Relaxed structures from a DFT study of P substituting for Al at the coincidence interface of Al-terminated θ-CuAl2(001) with two sheets of graphene

They can include metastable forms and reference structures, such as a clean host or a free molecule. Learned potentials proposed many of the starting structures, and made any amorphous part.

A periodic cell (Al59C80Cu30P), relaxed in r2SCAN+rVV10 with the first 58 atoms held:
170
Lattice="5.9905 5.9905 0 -11.981 5.9905 0 -0.4196 -0.4196 19.7198" pbc="T T T"
C -1.664 1.918 14.944
C -3.055 2.309 14.935
C 0.729 2.502 14.941
C -0.66 2.914 14.92
C -5.859 3.106 14.927
C -7.25 3.51 14.918
C -1.061 4.307 14.917
C -2.451 4.716 14.936
C -7.655 4.902 14.927
C -9.041 5.315 14.938
C -0.06 5.302 14.94
C -5.254 5.507 14.93
C 3.722 5.499 14.941
C 2.335 5.91 14.925
C -2.864 6.102 14.932
C -4.254 6.506 14.918
C -9.45 6.704 14.92
C -10.842 7.105 14.925
C 1.934 7.302 14.92
C -8.452 7.706 14.935
C 0.545 7.71 14.938
C -4.659 7.897 14.932
C -6.044 8.309 14.936
C -2.257 8.504 14.942
C -8.843 9.097 14.944
C -6.454 9.7 14.917
C -7.846 10.1 14.92
C -5.459 10.701 14.94
C -1.261 0.516 14.996
C 1.737 3.51 14.996
C -3.456 3.708 14.985
C -4.858 4.113 14.963
C 1.332 4.911 14.953
C -6.648 5.902 14.963
C -11.84 6.102 14.953
C -0.46 6.701 14.998
C -1.862 7.109 14.981
C -7.053 7.305 14.985
C -3.652 8.898 14.981
C -4.059 10.301 14.998
Cu -1.098 0.675 17.244
Cu 1.895 3.673 17.244
Cu -3.961 3.789 17.232
Cu -6.971 6.799 17.232
Cu -0.973 6.787 17.231
Cu -3.974 9.788 17.231
Al -3.086 1.701 18.49
Al -6.033 2.825 18.484
Al -0.11 2.755 18.494
Al -7.935 4.728 18.484
Al -1.942 4.727 18.487
Al 3.975 4.66 18.494
Al -10.982 5.792 18.486
Al -4.933 5.828 18.483
Al 1.022 5.769 18.486
Al -9.06 7.675 18.49
Al -3.03 7.73 18.478
Al -6.034 8.819 18.487
Al 1.44 2.103 1.108
Al -1.539 3.21 1.098
Al -5.63 5.136 1.084
Al 0.348 5.117 1.107
Al -8.629 6.227 1.099
Al -2.641 6.235 1.091
Al 3.338 6.199 1.119
Al -4.536 8.136 1.11
Al 1.465 8.117 1.087
Al -7.539 9.213 1.102
Al -1.536 9.232 1.104
Al -5.633 11.11 1.115
Cu -0.594 1.159 2.312
Cu -3.58 4.175 2.269
Cu 2.395 4.152 2.311
Cu -6.588 7.177 2.297
Cu -0.588 7.176 2.273
Cu -3.594 10.179 2.304
Al -5.605 3.209 3.446
Al -1.555 5.149 3.446
Al -2.613 2.135 3.473
Al 0.354 3.202 3.471
Al -7.54 5.129 3.455
Al 4.425 5.132 3.503
Al -10.546 6.202 3.52
Al -4.539 6.214 3.451
Al 1.449 6.209 3.462
Al -8.63 8.112 3.485
Al -2.625 8.148 3.465
Al -5.616 9.203 3.49
Cu -0.588 1.17 4.729
Cu -3.575 4.179 4.651
Cu 2.391 4.181 4.71
Cu -6.566 7.157 4.692
Cu -0.585 7.178 4.655
Cu -3.585 10.168 4.718
Al -4.495 2.117 5.796
Al -1.519 3.236 5.819
Al -5.603 5.099 5.813
Al 0.336 5.149 5.83
Al -8.565 6.179 5.849
Al -2.643 6.252 5.797
Al -7.534 9.205 5.816
Al -1.52 9.232 5.816
Al 1.407 2.19 5.868
Al 3.385 6.2 5.894
Al -4.545 8.146 5.869
Al -5.654 11.083 5.879
Cu -3.545 4.17 7.079
Cu -0.593 7.206 7.086
Cu 2.362 4.165 7.188
Cu -6.584 7.121 7.162
Cu -3.594 10.252 7.229
Cu -0.502 1.157 7.252
P -10.276 6.458 7.752
Al -2.619 2.108 8.094
Al 0.156 3.448 8.07
Al -7.293 4.926 8.053
Al 4.461 5.031 8.128
Al -4.459 6.237 8.062
Al 1.475 6.298 8.078
Al -2.664 8.137 8.081
Al -8.573 8.156 8.106
Al -5.673 9.18 8.137
Al -5.46 3.101 8.159
Al -1.66 5.287 8.166
C -1.281 0.537 11.601
C 1.114 1.136 11.579
C -0.278 1.54 11.591
C 2.116 2.139 11.576
C -3.079 2.333 11.6
C -4.473 2.739 11.601
C -0.682 2.932 11.594
C -2.075 3.337 11.596
C -7.273 3.533 11.613
C 1.713 3.533 11.591
C 0.321 3.937 11.595
C -4.877 4.132 11.61
C 4.11 4.132 11.595
C -6.27 4.536 11.613
C 2.717 4.536 11.597
C -2.481 4.73 11.596
C -3.874 5.135 11.605
C 5.114 5.135 11.597
C -9.07 5.329 11.582
C -0.083 5.329 11.6
C -10.463 5.734 11.581
C -1.477 5.734 11.597
C -6.673 5.928 11.598
C 2.313 5.928 11.6
C -8.066 6.331 11.578
C 0.92 6.332 11.597
C -4.277 6.528 11.608
C -5.67 6.931 11.599
C 3.316 6.931 11.604
C -1.882 7.128 11.611
C -3.274 7.531 11.615
C -8.471 7.725 11.571
C 0.514 7.726 11.601
C -0.878 8.131 11.61
C -6.074 8.325 11.589
C -7.467 8.73 11.585
C -3.677 8.924 11.607
C -5.07 9.329 11.592
C -2.675 9.927 11.602
C -5.475 10.722 11.591
Cu -1.04 0.729 19.626
Cu 1.954 3.728 19.626
Cu -3.997 3.767 19.601
Cu -6.994 6.765 19.609
Cu -1.004 6.763 19.605
Cu -3.997 9.756 19.616

A periodic cell (Al60C80Cu30), relaxed in r2SCAN+rVV10 with the first 58 atoms held:
170
Lattice="5.9905 5.9905 0 -11.981 5.9905 0 -0.4196 -0.4196 19.7198" pbc="T T T"
C -1.664 1.918 14.944
C -3.055 2.309 14.935
C 0.729 2.502 14.941
C -0.66 2.914 14.92
C -5.859 3.106 14.927
C -7.25 3.51 14.918
C -1.061 4.307 14.917
C -2.451 4.716 14.936
C -7.655 4.902 14.927
C -9.041 5.315 14.938
C -0.06 5.302 14.94
C -5.254 5.507 14.93
C 3.722 5.499 14.941
C 2.335 5.91 14.925
C -2.864 6.102 14.932
C -4.254 6.506 14.918
C -9.45 6.704 14.92
C -10.842 7.105 14.925
C 1.934 7.302 14.92
C -8.452 7.706 14.935
C 0.545 7.71 14.938
C -4.659 7.897 14.932
C -6.044 8.309 14.936
C -2.257 8.504 14.942
C -8.843 9.097 14.944
C -6.454 9.7 14.917
C -7.846 10.1 14.92
C -5.459 10.701 14.94
C -1.261 0.516 14.996
C 1.737 3.51 14.996
C -3.456 3.708 14.985
C -4.858 4.113 14.963
C 1.332 4.911 14.953
C -6.648 5.902 14.963
C -11.84 6.102 14.953
C -0.46 6.701 14.998
C -1.862 7.109 14.981
C -7.053 7.305 14.985
C -3.652 8.898 14.981
C -4.059 10.301 14.998
Cu -1.098 0.675 17.244
Cu 1.895 3.673 17.244
Cu -3.961 3.789 17.232
Cu -6.971 6.799 17.232
Cu -0.973 6.787 17.231
Cu -3.974 9.788 17.231
Al -3.086 1.701 18.49
Al -6.033 2.825 18.484
Al -0.11 2.755 18.494
Al -7.935 4.728 18.484
Al -1.942 4.727 18.487
Al 3.975 4.66 18.494
Al -10.982 5.792 18.486
Al -4.933 5.828 18.483
Al 1.022 5.769 18.486
Al -9.06 7.675 18.49
Al -3.03 7.73 18.478
Al -6.034 8.819 18.487
Al 1.435 2.11 1.113
Al -1.547 3.215 1.1
Al -5.631 5.135 1.088
Al 0.342 5.119 1.11
Al -8.629 6.229 1.099
Al -2.637 6.229 1.1
Al 3.328 6.203 1.113
Al -4.532 8.125 1.1
Al 1.458 8.123 1.1
Al -7.545 9.212 1.102
Al -1.533 9.226 1.105
Al -5.644 11.105 1.109
Cu -0.61 1.169 2.299
Cu -3.588 4.178 2.284
Cu 2.388 4.161 2.304
Cu -6.584 7.175 2.287
Cu -0.591 7.171 2.288
Cu -3.589 10.171 2.286
Al -2.633 2.14 3.476
Al -5.622 3.211 3.471
Al 0.363 3.199 3.494
Al -7.55 5.144 3.473
Al -1.556 5.137 3.473
Al 4.418 5.134 3.493
Al -10.551 6.206 3.477
Al -4.557 6.207 3.467
Al 1.434 6.199 3.482
Al -8.621 8.132 3.483
Al -2.627 8.134 3.465
Al -5.625 9.205 3.473
Cu -0.603 1.174 4.698
Cu -3.594 4.176 4.678
Cu 2.393 4.168 4.707
Cu -6.589 7.172 4.684
Cu -0.598 7.169 4.681
Cu -3.591 10.162 4.678
Al -4.537 2.123 5.837
Al -1.544 3.23 5.844
Al -5.646 5.122 5.834
Al -8.643 6.221 5.841
Al -2.648 6.223 5.832
Al -4.541 8.114 5.835
Al -1.538 9.22 5.834
Al -5.643 11.106 5.84
Al 1.441 2.124 5.87
Al 0.346 5.125 5.854
Al 3.344 6.214 5.868
Al -7.536 9.213 5.861
Cu -3.598 4.177 7.121
Cu -6.592 7.168 7.135
Cu -0.599 7.173 7.127
Cu -3.585 10.158 7.121
Cu -0.602 1.183 7.155
Cu 2.399 4.17 7.171
Al -2.685 2.113 8.1
Al -5.664 3.252 8.09
Al 0.283 3.289 8.096
Al -7.506 5.092 8.09
Al -1.554 5.128 8.111
Al 4.509 5.07 8.099
Al -10.524 6.206 8.117
Al -4.514 6.246 8.085
Al 1.474 6.262 8.104
Al -8.691 8.048 8.093
Al -2.678 8.083 8.079
Al -5.634 9.219 8.111
C -1.29 0.544 11.62
C 1.105 1.145 11.614
C -0.287 1.548 11.618
C 2.108 2.147 11.617
C -3.087 2.341 11.611
C -4.481 2.746 11.61
C -0.691 2.94 11.616
C -2.084 3.345 11.611
C -7.28 3.54 11.625
C 1.705 3.54 11.619
C 0.312 3.944 11.617
C -4.885 4.139 11.619
C 4.101 4.138 11.614
C -6.277 4.543 11.627
C 2.709 4.543 11.617
C -2.489 4.737 11.607
C -3.882 5.142 11.614
C 5.105 5.142 11.617
C -9.077 5.336 11.61
C -0.092 5.336 11.613
C -10.471 5.741 11.607
C -1.485 5.741 11.607
C -6.681 5.935 11.619
C 2.305 5.935 11.615
C -8.074 6.339 11.61
C 0.912 6.34 11.607
C -4.286 6.535 11.619
C -5.678 6.939 11.615
C 3.308 6.938 11.618
C -1.89 7.135 11.618
C -3.282 7.538 11.624
C -8.479 7.733 11.608
C 0.507 7.733 11.609
C -0.886 8.138 11.618
C -6.083 8.332 11.607
C -7.476 8.736 11.609
C -3.686 8.931 11.619
C -5.079 9.336 11.608
C -2.682 9.934 11.619
C -5.484 10.728 11.613
Cu -1.042 0.731 19.621
Cu 1.951 3.729 19.623
Cu -3.998 3.766 19.606
Cu -6.995 6.764 19.606
Cu -1.005 6.763 19.61
Cu -3.997 9.755 19.61

A slab (Al59C80Cu30P), relaxed in r2SCAN+rVV10 with the first 58 atoms held:
170
Lattice="5.9905 5.9905 0 -11.981 5.9905 0 0 0 29.23" pbc="T T F"
C -1.664 1.918 9.841
C -3.055 2.309 9.832
C 0.729 2.502 9.838
C -0.66 2.914 9.816
C -5.859 3.106 9.823
C -1.061 4.307 9.814
C -2.451 4.716 9.832
C -7.655 4.902 9.823
C 1.332 4.911 9.85
C -9.041 5.315 9.835
C -0.06 5.302 9.836
C -5.254 5.507 9.826
C 3.722 5.499 9.838
C 2.335 5.91 9.822
C -11.84 6.102 9.85
C -2.864 6.102 9.829
C -4.254 6.506 9.815
C -9.45 6.704 9.817
C -10.842 7.105 9.822
C 1.934 7.302 9.817
C -8.452 7.706 9.832
C 0.545 7.71 9.835
C -4.659 7.897 9.829
C -6.044 8.309 9.832
C -2.257 8.504 9.838
C -8.843 9.097 9.841
C -1.26 9.5 9.814
C -6.454 9.7 9.814
C -7.846 10.1 9.816
C -5.459 10.701 9.836
C 1.737 3.51 9.893
C -3.456 3.708 9.882
C -4.858 4.113 9.86
C -6.648 5.902 9.86
C 4.729 6.506 9.893
C -0.46 6.701 9.895
C -1.862 7.109 9.878
C -7.053 7.305 9.882
C -3.652 8.898 9.878
C -4.059 10.301 9.895
Cu -1.098 0.675 12.141
Cu 1.895 3.673 12.141
Cu -3.961 3.789 12.129
Cu -6.971 6.799 12.129
Cu -0.973 6.787 12.128
Cu -3.974 9.788 12.128
Al -3.086 1.701 13.387
Al -0.11 2.755 13.391
Al -7.935 4.728 13.38
Al -1.942 4.727 13.384
Al 3.975 4.66 13.391
Al -10.982 5.792 13.383
Al -4.933 5.828 13.38
Al 1.022 5.769 13.383
Al -9.06 7.675 13.387
Al -3.03 7.73 13.375
Al -6.034 8.819 13.384
Al -0.043 8.815 13.38
C -1.105 0.577 6.483
C -0.102 1.579 6.482
C -2.902 2.374 6.482
C -4.296 2.777 6.482
C -0.506 2.973 6.481
C -1.899 3.376 6.481
C -7.095 3.572 6.481
C 1.89 3.572 6.483
C 0.497 3.975 6.483
C -4.699 4.171 6.483
C -6.093 4.574 6.482
C 2.893 4.574 6.482
C -2.303 4.77 6.482
C -3.696 5.173 6.482
C -8.893 5.369 6.481
C 0.093 5.369 6.483
C -10.286 5.772 6.481
C -1.3 5.772 6.483
C -6.497 5.968 6.482
C 2.489 5.968 6.481
C -7.89 6.371 6.482
C 1.096 6.371 6.481
C -4.1 6.567 6.482
C -5.494 6.97 6.481
C 3.492 6.97 6.482
C -10.69 7.166 6.481
C -1.704 7.166 6.484
C -3.098 7.569 6.483
C -8.294 7.765 6.482
C 0.692 7.765 6.482
C -9.687 8.168 6.482
C -0.701 8.169 6.482
C -5.897 8.364 6.482
C -7.291 8.768 6.481
C -3.501 8.963 6.484
C -4.895 9.367 6.483
C -2.498 9.966 6.482
C -7.695 10.161 6.481
C -5.298 10.76 6.482
C -6.692 11.164 6.482
Cu -1.042 0.733 14.511
Cu 1.946 3.73 14.51
Cu -3.995 3.769 14.497
Cu -6.994 6.761 14.495
Cu -1.004 6.764 14.509
Cu -3.996 9.755 14.514
Al 1.013 1.684 15.717
Al -1.964 2.791 15.712
Al -6.046 4.712 15.691
Al -0.087 4.705 15.718
Al -9.046 5.804 15.704
Al -3.042 5.815 15.716
Al 2.903 5.791 15.715
Al -4.947 7.703 15.707
Al 1.036 7.705 15.708
Al -7.971 8.787 15.692
Al -1.952 8.8 15.726
Al -6.065 10.681 15.717
Cu -1.032 0.744 16.91
Cu 1.959 3.737 16.899
Cu -3.994 3.767 16.89
Cu -7.001 6.753 16.887
Cu -1.005 6.754 16.933
Cu -4.007 9.747 16.916
Al -3.055 1.718 18.096
Al -0.081 2.771 18.106
Al -7.968 4.714 18.094
Al -1.962 4.729 18.112
Al 3.998 4.702 18.078
Al -10.984 5.775 18.108
Al -4.96 5.8 18.067
Al 1.016 5.781 18.09
Al -9.049 7.693 18.064
Al -3.021 7.717 18.119
Al -6.042 8.785 18.09
Al -0.044 8.79 18.07
Cu -1.04 0.723 19.32
Cu 1.966 3.718 19.282
Cu -3.995 3.774 19.276
Cu -7.002 6.74 19.265
Cu -4.003 9.728 19.313
Cu -1.003 6.743 19.361
Al -6.051 4.686 20.424
Al 2.875 5.771 20.397
Al -4.958 7.672 20.444
Al 1.016 7.727 20.394
Al -7.934 8.765 20.423
Al 1.004 1.668 20.451
Al -1.981 2.754 20.507
Al -0.041 4.691 20.529
Al -9.044 5.772 20.478
Al -3.031 5.777 20.523
Al -1.94 8.782 20.533
Al -6.055 10.68 20.479
Cu -3.968 3.721 21.713
Cu 2 3.714 21.683
Cu -7.02 6.73 21.706
Cu -1.12 0.734 21.802
Cu -0.969 6.747 21.83
Cu -4.004 9.749 21.763
Al 2.503 7.322 22.565
Al -0.022 2.751 22.748
Al -7.866 4.644 22.699
Al -1.843 4.595 22.734
Al 4.086 4.561 22.663
Al -10.953 5.845 22.722
Al -3.225 7.59 22.678
Al -9.083 7.693 22.712
Al -6.027 8.737 22.743
Al -5.025 5.708 22.754
Al 0.051 8.899 22.942
P 0.482 6.749 23.699

A slab (Al60C80Cu30), relaxed in r2SCAN+rVV10 with the first 58 atoms held:
170
Lattice="5.9905 5.9905 0 -11.981 5.9905 0 0 0 29.23" pbc="T T F"
C -1.664 1.918 9.841
C -3.055 2.309 9.832
C 0.729 2.502 9.838
C -0.66 2.914 9.816
C -5.859 3.106 9.823
C -1.061 4.307 9.814
C -2.451 4.716 9.832
C -7.655 4.902 9.823
C 1.332 4.911 9.85
C -9.041 5.315 9.835
C -0.06 5.302 9.836
C -5.254 5.507 9.826
C 3.722 5.499 9.838
C 2.335 5.91 9.822
C -11.84 6.102 9.85
C -2.864 6.102 9.829
C -4.254 6.506 9.815
C -9.45 6.704 9.817
C -10.842 7.105 9.822
C 1.934 7.302 9.817
C -8.452 7.706 9.832
C 0.545 7.71 9.835
C -4.659 7.897 9.829
C -6.044 8.309 9.832
C -2.257 8.504 9.838
C -8.843 9.097 9.841
C -1.26 9.5 9.814
C -6.454 9.7 9.814
C -7.846 10.1 9.816
C -5.459 10.701 9.836
C 1.737 3.51 9.893
C -3.456 3.708 9.882
C -4.858 4.113 9.86
C -6.648 5.902 9.86
C 4.729 6.506 9.893
C -0.46 6.701 9.895
C -1.862 7.109 9.878
C -7.053 7.305 9.882
C -3.652 8.898 9.878
C -4.059 10.301 9.895
Cu -1.098 0.675 12.141
Cu 1.895 3.673 12.141
Cu -3.961 3.789 12.129
Cu -6.971 6.799 12.129
Cu -0.973 6.787 12.128
Cu -3.974 9.788 12.128
Al -3.086 1.701 13.387
Al -0.11 2.755 13.391
Al -7.935 4.728 13.38
Al -1.942 4.727 13.384
Al 3.975 4.66 13.391
Al -10.982 5.792 13.383
Al -4.933 5.828 13.38
Al 1.022 5.769 13.383
Al -9.06 7.675 13.387
Al -3.03 7.73 13.375
Al -6.034 8.819 13.384
Al -0.043 8.815 13.38
C -0.154 1.514 6.482
C -2.953 2.309 6.482
C -4.347 2.712 6.482
C -0.557 2.908 6.481
C -1.951 3.311 6.481
C 1.839 3.507 6.484
C 0.445 3.91 6.483
C -4.751 4.106 6.483
C -6.144 4.509 6.482
C 2.842 4.51 6.482
C -2.354 4.705 6.482
C -3.748 5.109 6.482
C -8.944 5.304 6.482
C 0.042 5.304 6.483
C -10.337 5.707 6.481
C -1.352 5.708 6.483
C -6.548 5.903 6.483
C 2.438 5.903 6.481
C -7.941 6.307 6.482
C 1.044 6.307 6.481
C -4.152 6.502 6.482
C 4.834 6.502 6.483
C -5.545 6.906 6.482
C 3.441 6.905 6.482
C -10.741 7.101 6.481
C -1.756 7.101 6.484
C -3.149 7.505 6.484
C -8.345 7.7 6.482
C 0.641 7.7 6.482
C -9.739 8.104 6.482
C -0.753 8.104 6.483
C -5.949 8.299 6.482
C -7.342 8.703 6.481
C -3.553 8.899 6.484
C -4.946 9.302 6.483
C -1.156 9.497 6.482
C -2.55 9.901 6.482
C -7.746 10.097 6.481
C -5.35 10.696 6.483
C -6.743 11.099 6.482
Cu -1.041 0.731 14.518
Cu 1.951 3.73 14.52
Cu -3.998 3.766 14.506
Cu -6.995 6.763 14.504
Cu -1.005 6.763 14.51
Cu -3.997 9.755 14.51
Al 1.016 1.69 15.718
Al -1.967 2.795 15.707
Al -6.048 4.716 15.696
Al -0.078 4.703 15.717
Al -9.046 5.807 15.71
Al -3.055 5.809 15.71
Al 2.909 5.786 15.718
Al -4.951 7.705 15.71
Al 1.036 7.705 15.71
Al -7.964 8.791 15.707
Al -1.953 8.805 15.715
Al -6.062 10.686 15.715
Cu -1.028 0.75 16.915
Cu 1.969 3.743 16.917
Cu -4.008 3.759 16.906
Cu -7.002 6.753 16.906
Cu -1.011 6.753 16.91
Cu -4.007 9.75 16.911
Al -3.048 1.724 18.092
Al -0.057 2.782 18.103
Al -7.971 4.724 18.095
Al -1.979 4.722 18.095
Al 4.001 4.714 18.102
Al -10.972 5.782 18.094
Al -4.977 5.786 18.087
Al 1.011 5.781 18.095
Al -9.035 7.713 18.093
Al -3.042 7.718 18.09
Al -6.038 8.781 18.094
Al -0.049 8.782 18.094
Cu -1.018 0.754 19.311
Cu -4.011 3.756 19.302
Cu 1.974 3.752 19.314
Cu -7.007 6.751 19.303
Cu -1.016 6.751 19.308
Cu -4.01 9.744 19.309
Al 1.03 1.705 20.481
Al -1.96 2.806 20.469
Al -6.063 4.702 20.465
Al -0.074 4.704 20.479
Al -9.055 5.803 20.474
Al -3.066 5.802 20.471
Al 2.925 5.802 20.48
Al -4.96 7.695 20.472
Al 1.032 7.697 20.472
Al -7.954 8.797 20.473
Al -1.961 8.796 20.477
Al -6.061 10.69 20.476
Cu -4.013 3.754 21.744
Cu -1.015 0.757 21.759
Cu 1.977 3.757 21.761
Cu -7.009 6.749 21.75
Cu -1.018 6.75 21.757
Cu -4.01 9.742 21.755
Al -3.086 1.693 22.721
Al -0.104 2.837 22.72
Al -7.924 4.676 22.718
Al -1.946 4.679 22.72
Al 4.059 4.67 22.721
Al -10.915 5.825 22.719
Al -4.943 5.814 22.719
Al 1.067 5.84 22.716
Al -9.082 7.675 22.72
Al -3.106 7.66 22.712
Al -6.082 8.816 22.722
Al -0.092 8.823 22.719

A slab (Al59C80Cu30P), relaxed in r2SCAN+rVV10 with the first 58 atoms held:
170
Lattice="5.9905 5.9905 0 -11.981 5.9905 0 0 0 29.23" pbc="T T F"
C -1.664 1.918 9.841
C -3.055 2.309 9.832
C 0.729 2.502 9.838
C -0.66 2.914 9.816
C -5.859 3.106 9.823
C -1.061 4.307 9.814
C -2.451 4.716 9.832
C -7.655 4.902 9.823
C 1.332 4.911 9.85
C -9.041 5.315 9.835
C -0.06 5.302 9.836
C -5.254 5.507 9.826
C 3.722 5.499 9.838
C 2.335 5.91 9.822
C -11.84 6.102 9.85
C -2.864 6.102 9.829
C -4.254 6.506 9.815
C -9.45 6.704 9.817
C -10.842 7.105 9.822
C 1.934 7.302 9.817
C -8.452 7.706 9.832
C 0.545 7.71 9.835
C -4.659 7.897 9.829
C -6.044 8.309 9.832
C -2.257 8.504 9.838
C -8.843 9.097 9.841
C -1.26 9.5 9.814
C -6.454 9.7 9.814
C -7.846 10.1 9.816
C -5.459 10.701 9.836
C 1.737 3.51 9.893
C -3.456 3.708 9.882
C -4.858 4.113 9.86
C -6.648 5.902 9.86
C 4.729 6.506 9.893
C -0.46 6.701 9.895
C -1.862 7.109 9.878
C -7.053 7.305 9.882
C -3.652 8.898 9.878
C -4.059 10.301 9.895
Cu -1.098 0.675 12.141
Cu 1.895 3.673 12.141
Cu -3.961 3.789 12.129
Cu -6.971 6.799 12.129
Cu -0.973 6.787 12.128
Cu -3.974 9.788 12.128
Al -3.086 1.701 13.387
Al -0.11 2.755 13.391
Al -7.935 4.728 13.38
Al -1.942 4.727 13.384
Al 3.975 4.66 13.391
Al -10.982 5.792 13.383
Al -4.933 5.828 13.38
Al 1.022 5.769 13.383
Al -9.06 7.675 13.387
Al -3.03 7.73 13.375
Al -6.034 8.819 13.384
Al -0.043 8.815 13.38
C 1.08 1.224 6.482
C -0.314 1.628 6.483
C 2.082 2.227 6.483
C -3.114 2.423 6.483
C -4.507 2.826 6.483
C -0.718 3.022 6.482
C -2.111 3.425 6.482
C 1.679 3.621 6.484
C 0.285 4.024 6.483
C -4.911 4.22 6.483
C 4.075 4.22 6.482
C -6.304 4.623 6.483
C 2.682 4.623 6.483
C -2.515 4.819 6.482
C -3.908 5.222 6.482
C 5.078 5.222 6.483
C -9.104 5.418 6.482
C -0.118 5.418 6.483
C -10.498 5.821 6.482
C -1.512 5.821 6.483
C -6.708 6.017 6.483
C 2.278 6.017 6.482
C -8.101 6.42 6.482
C 0.884 6.42 6.482
C -4.312 6.616 6.482
C 4.674 6.616 6.484
C -5.705 7.019 6.483
C 3.28 7.019 6.483
C -1.916 7.215 6.484
C -3.309 7.618 6.484
C -8.505 7.814 6.482
C 0.481 7.814 6.482
C -0.913 8.218 6.483
C -6.109 8.413 6.482
C -7.502 8.817 6.481
C -3.713 9.012 6.484
C -5.106 9.416 6.483
C -1.317 9.611 6.482
C -2.71 10.015 6.483
C -5.51 10.809 6.483
Cu -1.042 0.731 14.514
Cu 1.951 3.73 14.517
Cu -3.998 3.768 14.51
Cu -6.994 6.762 14.507
Cu -1.006 6.765 14.512
Cu -3.996 9.755 14.515
Al 1.021 1.682 15.708
Al -1.971 2.802 15.706
Al -6.04 4.72 15.707
Al -0.08 4.706 15.712
Al -9.037 5.803 15.719
Al -3.054 5.811 15.716
Al 2.903 5.793 15.71
Al -4.95 7.701 15.713
Al 1.03 7.715 15.722
Al -7.957 8.787 15.707
Al -1.951 8.806 15.723
Al -6.055 10.684 15.715
Cu -1.027 0.754 16.903
Cu 1.976 3.74 16.904
Cu -4.013 3.767 16.92
Cu -6.99 6.745 16.918
Cu -1.017 6.757 16.922
Cu -4.003 9.741 16.921
Al -3.051 1.736 18.087
Al -0.05 2.783 18.078
Al -7.969 4.723 18.106
Al -1.97 4.709 18.075
Al 4.002 4.722 18.077
Al -10.96 5.793 18.076
Al -4.977 5.784 18.128
Al 1.023 5.791 18.077
Al -9.019 7.704 18.088
Al -3.054 7.7 18.097
Al -6.052 8.786 18.075
Al -0.048 8.785 18.106
Cu -1.011 0.764 19.286
Cu -4.008 3.758 19.333
Cu 1.985 3.756 19.285
Cu -7.001 6.748 19.334
Cu -0.997 6.742 19.317
Cu -4.02 9.759 19.316
Al 1.065 1.698 20.441
Al -1.948 2.819 20.45
Al 2.922 5.833 20.44
Al -7.938 8.806 20.447
Al -1.976 8.783 20.448
Al -6.084 4.676 20.49
Al -0.04 4.682 20.457
Al -9.02 5.788 20.504
Al -2.998 5.76 20.471
Al 1.018 7.729 20.506
Al -5.001 7.756 20.47
Al -6.077 10.717 20.459
Cu -1.015 0.79 21.718
Cu 2.016 3.749 21.713
Cu -4.029 3.837 21.839
Cu -6.923 6.726 21.844
Cu -1.022 6.702 21.788
Cu -4.057 9.732 21.785
P -4.734 6.025 22.361
Al -3.078 1.736 22.722
Al -1.753 4.52 22.682
Al 1.109 5.824 22.694
Al -10.916 5.871 22.696
Al -9.021 7.681 22.723
Al -3.028 7.729 22.715
Al -0.142 8.782 22.747
Al -6.242 8.995 22.684
Al 0.082 2.696 22.786
Al -7.979 4.639 22.756
Al 3.92 4.846 22.787
